Crystal record: V2AgS4 (Imm2)

This crystal was built from V2AuS4 (Imm2; itself a constructed crystal) by replacing Au by Ag.

The geometry is from r2SCAN (our DFT code, 500 eV cutoff) under symmetry constraints. Values from the hybrid HSE06 (our DFT code), PBEsol (our DFT code) and the machine-learned potential PET-OMAD-S follow a separate relaxation.

Computing times, on virtual CPUs of a shared AMD EPYC server
Method | k-points | One run
r2SCAN (our DFT code) | 11×11×11 | 2.8 min on 1 CPU
PBEsol (our DFT code) | 11×11×11 | 1.8 min on 1 CPU
OFR2 (VASP) | 11×11×11 | not given
r2SCAN+SOC (our DFT code) | 11×11×11 | 1.8 min on 4 CPUs
HSE06 (our DFT code) | 9×9×9 | 59 s on 12 CPUs
HISS (our DFT code) | 9×9×9 | 75 s on 12 CPUs
PET-OMAD-S | n/a | under 1 s on 1 CPU
PBEsol+DMFT (w2dynamics) | 12×12×12 | not given
One run is the wall time to compute the 7-atom cell from scratch, at fixed geometry with those k-points, plus any analysis of its bands, orbitals and charges, which differs between methods. DMFT's k-points and times are for primitive cells, which can have fewer atoms, and one run covers its bands and all the iterations of its loop.

The formation energy's elemental references include the S8 molecule. HSE06 tends to make a metal's bands too wide and its moments too large, so a GGA is often nearer to measurement. The density of states is a broadened average over interpolated bands, and can be 20% or more from the value at the Fermi level itself.

The crystal is orthorhombic (Imm2). Its primitive cell in POSCAR format:
V2AgS4
1.0
-3.1994 0 0
0 0 -5.5444
1.5997 -7.6161 -2.7722
S V Ag
4 2 1
Direct
0.8446 0.1538 0.6892
0.1554 0.843 0.3108
0.655 0.3436 0.3101
0.345 0.6536 0.6899
0.7502 0.5817 0.5003
0.2498 0.082 0.4997
0 0.0035 0

Property | Method and value
Formation energy (eV/atom) | r2SCAN gives −0.897, HSE06 gives −0.864, PBEsol gives −0.847, PET-OMAD-S gives −0.864
Volume per atom (Å³) | r2SCAN gives 19.30, HSE06 gives 18.92, PBEsol gives 18.48, PET-OMAD-S gives 18.37
Density of states at E_F (states/eV per atom) | r2SCAN gives 0.70, HSE06 gives 0.49, PBEsol gives 0.67
Highest phonon at Γ (cm⁻¹) | r2SCAN gives 487, HSE06 gives 516, PBEsol gives 505, PET-OMAD-S gives 496

It has no band gap in r2SCAN, and the states at the Fermi level are mainly V d. It has none in HSE06 or HISS either. Dynamical mean-field theory (PBEsol+DMFT in w2dynamics; U = 4.9 eV and J = 0.64 eV on V d; a static U of 3 eV on S p) describes the paramagnet at 600 K. Such results depend on U and J, and some true Mott insulators stay metals. The paramagnet is a Fermi liquid. It has a mass enhancement of 1.6 and no large unscreened d moment.

At 0 K, r2SCAN finds no imaginary vibration at the zone centre, though PBEsol finds almost no stiffness against one strain.